Relaxed structures from a DFT study of a neutral C atom on Si's site in H-covered Si(001)-2×1, strained by +3.0% in its plane

They can include metastable forms and reference structures, such as a clean host or a free molecule. Learned potentials proposed many of the starting structures, and made any amorphous part.

A slab (CH48Si223), relaxed in r2SCAN+rVV10 with the first 64 atoms held:
272
Lattice="15.836 0 0 0 15.836 0 0 0 32.5" pbc="T T F"
H 1.154 1.98 6
H 2.805 1.98 6
H 5.113 1.98 6
H 6.764 1.98 6
H 9.072 1.98 6
H 10.723 1.98 6
H 13.031 1.98 6
H 14.682 1.98 6
H 1.154 5.939 6
H 2.805 5.939 6
H 5.113 5.939 6
H 6.764 5.939 6
H 9.072 5.939 6
H 10.723 5.939 6
H 13.031 5.939 6
H 14.682 5.939 6
H 1.154 9.898 6
H 2.805 9.898 6
H 5.113 9.898 6
H 6.764 9.898 6
H 9.072 9.898 6
H 10.723 9.898 6
H 13.031 9.898 6
H 14.682 9.898 6
H 1.154 13.857 6
H 2.805 13.857 6
H 5.113 13.857 6
H 6.764 13.857 6
H 9.072 13.857 6
H 10.723 13.857 6
H 13.031 13.857 6
H 14.682 13.857 6
Si 0 1.98 6.942
Si 3.959 1.98 6.942
Si 7.918 1.98 6.942
Si 11.877 1.98 6.942
Si 0 5.939 6.942
Si 3.959 5.939 6.942
Si 7.918 5.939 6.942
Si 11.877 5.939 6.942
Si 0 9.898 6.942
Si 3.959 9.898 6.942
Si 7.918 9.898 6.942
Si 11.877 9.898 6.942
Si 0 13.857 6.942
Si 3.959 13.857 6.942
Si 7.918 13.857 6.942
Si 11.877 13.857 6.942
Si 0 0 8.273
Si 3.959 0 8.273
Si 7.918 0 8.273
Si 11.877 0 8.273
Si 0 3.959 8.273
Si 3.959 3.959 8.273
Si 7.918 3.959 8.273
Si 11.877 3.959 8.273
Si 0 7.918 8.273
Si 3.959 7.918 8.273
Si 7.918 7.918 8.273
Si 11.877 7.918 8.273
Si 0 11.877 8.273
Si 3.959 11.877 8.273
Si 7.918 11.877 8.273
Si 11.877 11.877 8.273
Si 5.939 -0.001 9.603
Si 9.897 -0.001 9.597
Si 13.856 -0.001 9.603
Si 1.98 3.958 9.598
Si 5.939 3.958 9.603
Si 9.898 3.959 9.596
Si 13.856 3.958 9.603
Si 1.98 7.919 9.598
Si 5.939 7.919 9.603
Si 9.898 7.918 9.596
Si 13.856 7.919 9.603
Si 1.98 11.881 9.601
Si 5.939 11.878 9.603
Si 9.898 11.878 9.597
Si 13.856 11.878 9.603
Si 1.979 15.832 9.601
Si 1.98 1.976 10.923
Si 5.939 1.978 10.933
Si 9.898 1.979 10.92
Si 13.856 1.978 10.932
Si 1.98 5.938 10.923
Si 5.939 5.939 10.932
Si 9.898 5.939 10.92
Si 13.856 5.938 10.932
Si 1.98 9.901 10.923
Si 5.939 9.899 10.933
Si 9.897 9.898 10.921
Si 13.856 9.899 10.933
Si 1.979 13.857 10.937
Si 5.94 13.856 10.935
Si 9.898 13.856 10.925
Si 13.855 13.856 10.935
Si 0.005 1.976 12.254
Si 3.954 1.977 12.254
Si 7.926 1.978 12.254
Si 11.869 1.979 12.254
Si 0.005 5.938 12.255
Si 3.954 5.939 12.255
Si 7.926 5.938 12.253
Si 11.869 5.939 12.253
Si 0.005 9.9 12.254
Si 3.954 9.901 12.254
Si 7.926 9.898 12.254
Si 11.869 9.899 12.254
Si 3.961 13.857 12.267
Si 7.926 13.856 12.26
Si 11.87 13.857 12.259
Si 15.834 13.856 12.267
Si 0 0.004 13.594
Si 3.959 0.005 13.594
Si 7.93 0.002 13.587
Si 11.865 0.002 13.586
Si 0.008 3.955 13.579
Si 3.951 3.956 13.579
Si 7.929 3.958 13.58
Si 11.866 3.959 13.58
Si 0.008 7.921 13.579
Si 3.951 7.922 13.579
Si 7.929 7.918 13.58
Si 11.866 7.919 13.579
Si 0 11.872 13.594
Si 3.959 11.873 13.594
Si 7.93 11.875 13.587
Si 11.865 11.875 13.587
Si 5.952 0.01 14.907
Si 9.897 0.001 14.938
Si 13.843 0.01 14.907
Si 1.98 3.956 14.925
Si 5.94 3.957 14.884
Si 9.898 3.959 14.93
Si 13.855 3.957 14.884
Si 1.98 7.921 14.925
Si 5.94 7.92 14.884
Si 9.898 7.918 14.93
Si 13.855 7.92 14.884
Si 1.979 11.879 14.93
Si 5.952 11.867 14.907
Si 9.897 11.876 14.938
Si 13.843 11.867 14.906
Si 1.98 15.834 14.93
Si 5.959 1.997 16.229
Si 13.836 1.997 16.23
Si 5.933 5.939 16.19
Si 13.862 5.939 16.19
Si 5.959 9.88 16.23
Si 13.836 9.88 16.229
Si 5.947 13.857 16.213
Si 13.848 13.856 16.213
Si 1.98 1.976 16.261
Si 9.898 1.984 16.274
Si 1.98 5.939 16.256
Si 9.897 5.939 16.265
Si 1.98 9.901 16.261
Si 9.897 9.894 16.274
Si 1.979 13.857 16.269
Si 9.897 13.857 16.274
Si 3.991 5.938 17.549
Si 7.872 5.939 17.548
Si 11.923 5.938 17.548
Si 15.804 5.939 17.549
Si 3.993 1.978 17.558
Si 7.913 2.007 17.602
Si 11.882 2.007 17.602
Si 15.802 1.978 17.558
Si 3.993 9.899 17.558
Si 7.913 9.87 17.602
Si 11.882 9.87 17.602
Si 15.802 9.899 17.558
Si 3.997 13.856 17.562
Si 7.89 13.857 17.577
Si 11.905 13.856 17.577
Si 15.798 13.857 17.562
Si 4.009 0 18.888
Si 7.875 0.009 18.9
Si 11.92 0.008 18.9
Si 15.786 0 18.888
Si 4 3.959 18.874
Si 7.906 4.01 18.932
Si 11.889 4.01 18.932
Si 15.795 3.959 18.874
Si 4 7.918 18.874
Si 7.906 7.867 18.931
Si 11.889 7.867 18.931
Si 15.795 7.918 18.873
Si 4.009 11.877 18.888
Si 7.875 11.869 18.9
Si 11.92 11.868 18.9
Si 15.786 11.877 18.888
Si 1.98 0 20.103
Si 9.897 0.05 20.12
Si 1.98 3.962 20.101
Si 1.979 7.915 20.101
Si 9.898 11.827 20.12
Si 1.979 11.877 20.103
Si 9.898 4.251 20.239
Si 9.897 7.626 20.239
Si 5.938 0.002 20.324
Si 13.857 0.002 20.324
Si 5.931 3.958 20.29
Si 13.864 3.958 20.29
Si 5.931 7.919 20.29
Si 13.864 7.919 20.29
Si 5.938 11.875 20.324
Si 13.857 11.875 20.324
C 9.898 5.939 21.299
Si 1.98 1.981 21.381
Si 9.897 2.096 21.377
Si 1.98 5.938 21.389
Si 9.897 9.781 21.377
Si 1.979 9.896 21.381
Si 1.979 13.857 21.387
Si 9.897 13.857 21.391
Si 6.014 5.938 21.62
Si 13.782 5.939 21.62
Si 5.935 1.99 21.682
Si 13.86 1.989 21.683
Si 5.935 9.888 21.682
Si 13.86 9.887 21.682
Si 5.939 13.857 21.696
Si 13.856 13.857 21.696
Si 8.325 5.939 22.538
Si 11.471 5.939 22.538
Si 0.134 1.985 22.871
Si 3.825 1.985 22.871
Si 8.047 1.993 22.861
Si 11.748 1.993 22.861
Si 0.084 5.938 22.864
Si 3.876 5.938 22.863
Si 0.133 9.892 22.871
Si 3.825 9.893 22.871
Si 8.047 9.884 22.861
Si 11.748 9.884 22.861
Si 0.133 13.857 22.878
Si 3.826 13.856 22.878
Si 8.051 13.856 22.882
Si 11.744 13.857 22.882
Si 8.703 4.019 23.914
Si 11.092 4.019 23.914
Si 8.703 7.858 23.914
Si 11.092 7.858 23.914
Si 0.769 0.004 24.049
Si 3.189 0.004 24.049
Si 8.689 0.014 24.041
Si 11.106 0.014 24.041
Si 0.767 3.971 24.039
Si 3.193 3.971 24.039
Si 0.767 7.906 24.039
Si 3.193 7.906 24.038
Si 0.769 11.873 24.049
Si 3.189 11.873 24.049
Si 8.689 11.863 24.041
Si 11.106 11.863 24.041
H 8.132 4.266 25.271
H 11.663 4.266 25.271
H 8.131 7.611 25.271
H 11.663 7.61 25.271
H 0.276 0.007 25.458
H 3.683 0.008 25.458
H 8.197 0.024 25.452
H 11.598 0.025 25.452
H 0.286 3.963 25.453
H 3.674 3.963 25.453
H 0.286 7.914 25.453
H 3.674 7.914 25.453
H 0.275 11.869 25.458
H 3.683 11.869 25.459
H 8.197 11.852 25.452
H 11.598 11.852 25.451

A slab (CH48Si223), relaxed in r2SCAN+rVV10 with the first 64 atoms held:
272
Lattice="15.836 0 0 0 15.836 0 0 0 32.5" pbc="T T F"
H 1.154 1.98 6
H 2.805 1.98 6
H 5.113 1.98 6
H 6.764 1.98 6
H 9.072 1.98 6
H 10.723 1.98 6
H 13.031 1.98 6
H 14.682 1.98 6
H 1.154 5.939 6
H 2.805 5.939 6
H 5.113 5.939 6
H 6.764 5.939 6
H 9.072 5.939 6
H 10.723 5.939 6
H 13.031 5.939 6
H 14.682 5.939 6
H 1.154 9.898 6
H 2.805 9.898 6
H 5.113 9.898 6
H 6.764 9.898 6
H 9.072 9.898 6
H 10.723 9.898 6
H 13.031 9.898 6
H 14.682 9.898 6
H 1.154 13.857 6
H 2.805 13.857 6
H 5.113 13.857 6
H 6.764 13.857 6
H 9.072 13.857 6
H 10.723 13.857 6
H 13.031 13.857 6
H 14.682 13.857 6
Si 0 1.98 6.942
Si 3.959 1.98 6.942
Si 7.918 1.98 6.942
Si 11.877 1.98 6.942
Si 0 5.939 6.942
Si 3.959 5.939 6.942
Si 7.918 5.939 6.942
Si 11.877 5.939 6.942
Si 0 9.898 6.942
Si 3.959 9.898 6.942
Si 7.918 9.898 6.942
Si 11.877 9.898 6.942
Si 0 13.857 6.942
Si 3.959 13.857 6.942
Si 7.918 13.857 6.942
Si 11.877 13.857 6.942
Si 0 0 8.273
Si 3.959 0 8.273
Si 7.918 0 8.273
Si 11.877 0 8.273
Si 0 3.959 8.273
Si 3.959 3.959 8.273
Si 7.918 3.959 8.273
Si 11.877 3.959 8.273
Si 0 7.918 8.273
Si 3.959 7.918 8.273
Si 7.918 7.918 8.273
Si 11.877 7.918 8.273
Si 0 11.877 8.273
Si 3.959 11.877 8.273
Si 7.918 11.877 8.273
Si 11.877 11.877 8.273
Si 1.978 0 9.597
Si 5.939 0 9.605
Si 9.899 0 9.597
Si 13.857 0 9.614
Si 1.979 3.96 9.596
Si 5.939 3.959 9.603
Si 9.898 3.96 9.596
Si 13.857 3.96 9.605
Si 1.979 7.918 9.596
Si 5.939 7.918 9.603
Si 9.898 7.918 9.596
Si 13.857 7.918 9.606
Si 1.979 11.876 9.596
Si 5.939 11.877 9.603
Si 9.898 11.876 9.596
Si 13.857 11.876 9.605
Si 1.978 1.981 10.92
Si 5.939 1.981 10.934
Si 9.899 1.981 10.92
Si 13.857 1.987 10.944
Si 1.979 5.939 10.92
Si 5.939 5.939 10.933
Si 9.898 5.939 10.92
Si 13.857 5.939 10.938
Si 1.979 9.897 10.92
Si 5.939 9.897 10.933
Si 9.898 9.897 10.92
Si 13.857 9.897 10.938
Si 13.856 13.849 10.944
Si 1.978 13.855 10.92
Si 5.938 13.855 10.934
Si 9.899 13.855 10.92
Si 0.013 1.988 12.264
Si 3.949 1.982 12.253
Si 7.928 1.982 12.253
Si 11.864 1.988 12.264
Si 0.01 5.94 12.257
Si 3.951 5.94 12.253
Si 7.926 5.939 12.253
Si 11.867 5.941 12.257
Si 0.01 9.895 12.257
Si 3.951 9.897 12.253
Si 7.926 9.896 12.253
Si 11.867 9.896 12.257
Si 0.013 13.848 12.264
Si 11.864 13.848 12.264
Si 3.949 13.854 12.253
Si 7.928 13.854 12.253
Si 0.011 0 13.579
Si 3.946 0 13.575
Si 7.931 0 13.575
Si 11.866 0 13.579
Si 0.021 3.971 13.598
Si 3.947 3.962 13.581
Si 7.93 3.961 13.581
Si 11.856 3.972 13.598
Si 0.014 7.918 13.586
Si 3.949 7.918 13.58
Si 7.928 7.918 13.58
Si 11.863 7.918 13.586
Si 0.021 11.864 13.598
Si 3.947 11.875 13.581
Si 7.93 11.874 13.581
Si 11.856 11.865 13.598
Si 1.978 0 14.927
Si 5.939 0 14.872
Si 9.899 0 14.927
Si 13.857 0 14.881
Si 5.939 3.959 14.876
Si 13.857 3.963 14.887
Si 1.985 7.918 14.939
Si 5.939 7.918 14.882
Si 9.892 7.918 14.939
Si 13.857 7.918 14.883
Si 5.939 11.877 14.876
Si 13.857 11.873 14.887
Si 1.997 3.979 14.958
Si 9.88 3.979 14.958
Si 1.997 11.857 14.958
Si 9.88 11.857 14.958
Si 5.939 1.978 16.186
Si 13.857 1.98 16.197
Si 5.939 5.934 16.193
Si 13.857 5.943 16.201
Si 5.939 9.902 16.193
Si 13.857 9.893 16.201
Si 5.939 13.858 16.186
Si 13.857 13.856 16.197
Si 1.978 1.98 16.266
Si 9.899 1.98 16.266
Si 2.009 5.969 16.311
Si 9.868 5.969 16.311
Si 2.009 9.867 16.311
Si 9.868 9.867 16.311
Si 1.978 13.856 16.266
Si 9.899 13.856 16.266
Si 3.997 1.978 17.546
Si 7.88 1.978 17.545
Si 3.997 13.858 17.546
Si 7.88 13.858 17.546
Si 11.917 1.978 17.56
Si 15.796 1.978 17.56
Si 11.911 5.942 17.561
Si 15.802 5.942 17.561
Si 4.051 5.979 17.614
Si 7.826 5.979 17.614
Si 4.051 9.857 17.614
Si 7.826 9.857 17.614
Si 11.911 9.894 17.561
Si 15.802 9.894 17.561
Si 11.917 13.858 17.56
Si 15.796 13.858 17.56
Si 4.009 0 18.867
Si 7.868 0 18.867
Si 11.934 0 18.892
Si 15.779 0 18.892
Si 4.015 3.959 18.864
Si 7.863 3.959 18.864
Si 11.928 3.959 18.884
Si 15.785 3.959 18.884
Si 11.891 7.918 18.88
Si 15.822 7.918 18.88
Si 4.015 11.877 18.864
Si 7.862 11.877 18.864
Si 11.928 11.877 18.884
Si 15.785 11.877 18.884
Si 4.278 7.918 19.047
Si 7.599 7.918 19.046
Si 1.982 0 20.088
Si 9.895 0 20.088
Si 1.986 3.963 20.083
Si 9.891 3.963 20.084
Si 2.071 7.918 20.064
Si 9.806 7.918 20.064
Si 1.986 11.873 20.084
Si 9.891 11.873 20.083
Si 5.939 0 20.288
Si 13.857 0 20.345
Si 5.939 4.047 20.279
Si 13.857 3.959 20.323
C 5.938 7.918 20.257
Si 13.857 7.918 20.319
Si 5.939 11.789 20.279
Si 13.857 11.877 20.323
Si 1.973 5.956 21.346
Si 9.904 5.956 21.346
Si 1.973 9.88 21.346
Si 9.904 9.88 21.346
Si 1.988 1.982 21.366
Si 9.889 1.982 21.366
Si 5.938 6.23 21.43
Si 5.938 9.606 21.43
Si 1.988 13.854 21.366
Si 9.889 13.854 21.366
Si 5.939 2.017 21.646
Si 5.939 13.819 21.646
Si 13.857 1.99 21.714
Si 13.857 5.939 21.692
Si 13.857 9.897 21.692
Si 13.857 13.846 21.714
Si 3.874 6.011 22.745
Si 8.003 6.011 22.745
Si 3.874 9.825 22.745
Si 8.003 9.825 22.745
Si 3.85 1.983 22.836
Si 8.027 1.983 22.836
Si 3.85 13.853 22.836
Si 8.027 13.853 22.836
Si 0.159 1.99 22.879
Si 11.718 1.99 22.879
Si 0.144 5.948 22.856
Si 11.733 5.948 22.855
Si 0.144 9.888 22.856
Si 11.733 9.888 22.856
Si 0.159 13.846 22.88
Si 11.718 13.846 22.879
Si 3.283 4.011 23.948
Si 8.594 4.011 23.948
Si 3.283 11.825 23.948
Si 8.594 11.825 23.948
Si 0.805 0 24.041
Si 3.224 0 24.023
Si 8.653 0 24.023
Si 11.072 0 24.041
Si 0.851 3.986 24.016
Si 11.026 3.986 24.016
Si 0.787 7.918 24.032
Si 3.2 7.918 23.993
Si 8.677 7.918 23.993
Si 11.09 7.918 24.032
Si 0.851 11.85 24.016
Si 11.026 11.85 24.016
H 3.731 0 25.428
H 8.146 0 25.428
H 0.415 3.997 25.445
H 3.797 4.049 25.351
H 8.081 4.049 25.351
H 11.462 3.997 25.445
H 0.302 7.918 25.445
H 3.737 7.918 25.387
H 8.141 7.918 25.387
H 11.575 7.918 25.445
H 0.415 11.839 25.445
H 3.796 11.787 25.351
H 8.081 11.787 25.351
H 11.462 11.839 25.445
H 0.327 0 25.457
H 11.55 0 25.457

A slab (CH48Si223), relaxed in r2SCAN+rVV10 with the first 64 atoms held:
272
Lattice="15.836 0 0 0 15.836 0 0 0 32.5" pbc="T T F"
H 1.154 1.98 6
H 2.805 1.98 6
H 5.113 1.98 6
H 6.764 1.98 6
H 9.072 1.98 6
H 10.723 1.98 6
H 13.031 1.98 6
H 14.682 1.98 6
H 1.154 5.939 6
H 2.805 5.939 6
H 5.113 5.939 6
H 6.764 5.939 6
H 9.072 5.939 6
H 10.723 5.939 6
H 13.031 5.939 6
H 14.682 5.939 6
H 1.154 9.898 6
H 2.805 9.898 6
H 5.113 9.898 6
H 6.764 9.898 6
H 9.072 9.898 6
H 10.723 9.898 6
H 13.031 9.898 6
H 14.682 9.898 6
H 1.154 13.857 6
H 2.805 13.857 6
H 5.113 13.857 6
H 6.764 13.857 6
H 9.072 13.857 6
H 10.723 13.857 6
H 13.031 13.857 6
H 14.682 13.857 6
Si 0 1.98 6.942
Si 3.959 1.98 6.942
Si 7.918 1.98 6.942
Si 11.877 1.98 6.942
Si 0 5.939 6.942
Si 3.959 5.939 6.942
Si 7.918 5.939 6.942
Si 11.877 5.939 6.942
Si 0 9.898 6.942
Si 3.959 9.898 6.942
Si 7.918 9.898 6.942
Si 11.877 9.898 6.942
Si 0 13.857 6.942
Si 3.959 13.857 6.942
Si 7.918 13.857 6.942
Si 11.877 13.857 6.942
Si 0 0 8.273
Si 3.959 0 8.273
Si 7.918 0 8.273
Si 11.877 0 8.273
Si 0 3.959 8.273
Si 3.959 3.959 8.273
Si 7.918 3.959 8.273
Si 11.877 3.959 8.273
Si 0 7.918 8.273
Si 3.959 7.918 8.273
Si 7.918 7.918 8.273
Si 11.877 7.918 8.273
Si 0 11.877 8.273
Si 3.959 11.877 8.273
Si 7.918 11.877 8.273
Si 11.877 11.877 8.273
Si 1.98 0 9.608
Si 5.937 0 9.603
Si 9.898 0 9.597
Si 13.858 0 9.603
Si 1.98 3.96 9.599
Si 5.938 3.959 9.603
Si 9.898 3.959 9.596
Si 13.857 3.959 9.603
Si 1.98 7.918 9.599
Si 5.938 7.918 9.602
Si 9.898 7.918 9.595
Si 13.857 7.918 9.602
Si 1.979 11.876 9.599
Si 5.938 11.877 9.603
Si 9.898 11.877 9.596
Si 13.857 11.877 9.603
Si 1.98 1.987 10.934
Si 5.938 1.981 10.932
Si 9.898 1.981 10.921
Si 13.858 1.98 10.932
Si 1.98 5.939 10.926
Si 5.939 5.939 10.932
Si 9.898 5.939 10.919
Si 13.856 5.939 10.932
Si 1.98 9.897 10.926
Si 5.939 9.897 10.932
Si 9.897 9.897 10.919
Si 13.856 9.897 10.932
Si 1.98 13.849 10.934
Si 5.937 13.855 10.932
Si 9.897 13.855 10.921
Si 13.858 13.856 10.932
Si 0.001 1.988 12.265
Si 3.959 1.988 12.265
Si 7.923 1.981 12.252
Si 11.872 1.981 12.252
Si 0.004 5.94 12.257
Si 3.955 5.941 12.257
Si 7.926 5.939 12.251
Si 11.869 5.939 12.251
Si 0.004 9.896 12.257
Si 3.955 9.896 12.257
Si 7.926 9.897 12.251
Si 11.869 9.897 12.251
Si 0 13.848 12.265
Si 3.959 13.848 12.265
Si 7.923 13.855 12.252
Si 11.872 13.855 12.252
Si 0.008 0 13.582
Si 3.951 0 13.582
Si 7.928 0 13.576
Si 11.868 0 13.576
Si 3.962 3.972 13.599
Si 7.928 3.961 13.579
Si 11.867 3.961 13.579
Si 15.833 3.972 13.599
Si 0.005 7.918 13.585
Si 3.954 7.918 13.585
Si 7.93 7.918 13.578
Si 11.865 7.918 13.578
Si 3.962 11.864 13.599
Si 7.928 11.875 13.579
Si 11.867 11.875 13.579
Si 15.833 11.864 13.599
Si 1.98 0 14.929
Si 5.941 0 14.883
Si 9.898 0 14.924
Si 13.854 0 14.883
Si 1.98 3.964 14.932
Si 5.959 3.981 14.912
Si 9.898 3.955 14.921
Si 13.836 3.981 14.912
Si 1.98 7.918 14.926
Si 5.947 7.918 14.889
Si 9.898 7.918 14.929
Si 13.849 7.918 14.889
Si 1.979 11.872 14.932
Si 5.959 11.855 14.912
Si 9.898 11.882 14.921
Si 13.836 11.855 14.912
Si 5.943 1.982 16.2
Si 13.853 1.982 16.2
Si 5.972 5.972 16.243
Si 13.823 5.972 16.243
Si 5.972 9.864 16.243
Si 13.823 9.864 16.243
Si 5.943 13.854 16.2
Si 13.853 13.854 16.2
Si 1.98 1.982 16.263
Si 9.898 1.978 16.26
Si 1.98 5.943 16.265
Si 9.898 5.929 16.256
Si 1.98 9.893 16.265
Si 9.898 9.907 16.256
Si 1.98 13.855 16.263
Si 9.898 13.858 16.26
Si 3.996 1.982 17.554
Si 7.886 1.98 17.556
Si 11.91 1.979 17.556
Si 15.799 1.982 17.554
Si 3.999 5.945 17.557
Si 15.796 5.945 17.557
Si 7.94 5.976 17.612
Si 11.856 5.976 17.612
Si 3.999 9.891 17.557
Si 7.94 9.86 17.612
Si 11.855 9.86 17.612
Si 15.796 9.892 17.557
Si 3.996 13.854 17.554
Si 7.885 13.857 17.556
Si 11.91 13.857 17.556
Si 15.799 13.854 17.554
Si 4.008 0 18.877
Si 7.869 0 18.878
Si 11.926 0 18.879
Si 15.788 0 18.877
Si 4.01 3.963 18.879
Si 7.876 3.963 18.874
Si 11.92 3.963 18.874
Si 15.785 3.963 18.879
Si 4.044 7.918 18.878
Si 15.752 7.918 18.878
Si 4.01 11.873 18.879
Si 7.876 11.874 18.874
Si 11.92 11.873 18.874
Si 15.785 11.873 18.879
Si 8.169 7.918 19.036
Si 11.626 7.918 19.036
Si 1.98 0 20.093
Si 9.898 0 20.087
Si 1.98 3.962 20.094
Si 9.898 4.064 20.082
Si 1.98 7.918 20.093
C 9.898 7.918 20.08
Si 9.898 11.773 20.082
Si 1.98 11.874 20.094
Si 5.936 0 20.308
Si 13.86 0 20.308
Si 5.942 3.968 20.306
Si 13.853 3.968 20.306
Si 6.029 7.918 20.288
Si 13.766 7.918 20.288
Si 5.942 11.868 20.306
Si 13.853 11.868 20.306
Si 9.898 6.235 21.173
Si 9.898 9.601 21.173
Si 1.98 1.981 21.375
Si 9.898 2.026 21.355
Si 1.98 5.942 21.378
Si 1.98 9.894 21.378
Si 9.898 13.81 21.355
Si 1.98 13.855 21.375
Si 5.935 1.984 21.672
Si 13.86 1.984 21.672
Si 5.935 5.96 21.66
Si 13.861 5.96 21.661
Si 5.935 9.876 21.66
Si 13.861 9.876 21.661
Si 5.935 13.852 21.672
Si 13.86 13.852 21.672
Si 8.085 6.017 22.735
Si 11.71 6.017 22.735
Si 8.085 9.819 22.735
Si 11.71 9.819 22.735
Si 8.049 1.99 22.841
Si 11.746 1.99 22.841
Si 8.049 13.846 22.841
Si 11.746 13.846 22.841
Si 0.132 1.982 22.864
Si 3.827 1.982 22.864
Si 0.129 5.945 22.863
Si 3.831 5.945 22.863
Si 0.129 9.891 22.863
Si 3.831 9.891 22.863
Si 0.132 13.854 22.864
Si 3.827 13.854 22.864
Si 8.697 4.024 23.907
Si 11.097 4.024 23.908
Si 8.698 11.812 23.908
Si 11.098 11.812 23.908
Si 0.77 0 24.037
Si 3.19 0 24.037
Si 8.69 0 24.015
Si 11.105 0 24.015
Si 0.769 3.963 24.036
Si 3.191 3.964 24.035
Si 0.77 7.918 24.044
Si 3.189 7.918 24.043
Si 8.689 7.918 24.026
Si 11.107 7.918 24.026
Si 0.769 11.872 24.036
Si 3.19 11.872 24.035
H 8.197 4.147 25.31
H 11.598 4.148 25.31
H 8.197 11.688 25.31
H 11.599 11.688 25.31
H 0.277 0 25.447
H 3.683 0 25.447
H 8.197 -0.001 25.425
H 11.598 0 25.426
H 0.277 3.963 25.446
H 3.683 3.964 25.446
H 8.155 7.918 25.42
H 11.641 7.918 25.421
H 0.277 11.871 25.446
H 3.682 11.872 25.446
H 0.274 7.918 25.453
H 3.684 7.918 25.453
